Relaxed crystal structures

LiSn3 (F-43m), relaxed in r2SCAN:
{"group": "F-43m", "cell": {"a": 13.258}, "sites": [["Li", "4a", 0, 0, 0], ["Li", "16e", 0.8793, 0.8793, 0.8793], ["Sn", "4b", 0.5, 0.5, 0.5], ["Sn", "24g", 0.01, 0.25, 0.25], ["Sn", "16e", 0.1159, 0.1159, 0.1159], ["Sn", "16e", 0.6255, 0.6255, 0.6255]]}

Sn3Si (F-43m), relaxed in r2SCAN:
{"group": "F-43m", "cell": {"a": 12.596}, "sites": [["Si", "16e", 0.1256, 0.1256, 0.1256], ["Sn", "4a", 0, 0, 0], ["Sn", "4b", 0.5, 0.5, 0.5], ["Sn", "24g", 0.0113, 0.25, 0.25], ["Sn", "16e", 0.6258, 0.6258, 0.6258]]}

LiSn3 (R-3m), relaxed in r2SCAN:
{"group": "R-3m", "cell": {"a": 4.616, "c": 38.84}, "sites": [["Li", "6c", 0, 0, 0.1894], ["Sn", "6c", 0, 0, 0.3456], ["Sn", "6c", 0, 0, 0.419], ["Sn", "6c", 0, 0, 0.1153]]}

LiSn3 (Cmce), relaxed in r2SCAN:
{"group": "Cmce", "cell": {"a": 19.161, "b": 6.332, "c": 6.42}, "sites": [["Li", "8d", 0.0833, 0, 0], ["Sn", "8f", 0, 0.1762, 0.3188], ["Sn", "16g", 0.1723, 0.2216, 0.2729]]}

PdSn3 (Cmce), no spin, relaxed in r2SCAN:
{"group": "Cmce", "cell": {"a": 18.043, "b": 6.425, "c": 6.415}, "sites": [["Pd", "8d", 0.0842, 0, 0], ["Sn", "8f", 0, 0.1591, 0.3391], ["Sn", "16g", 0.1704, 0.1743, 0.3222]]}
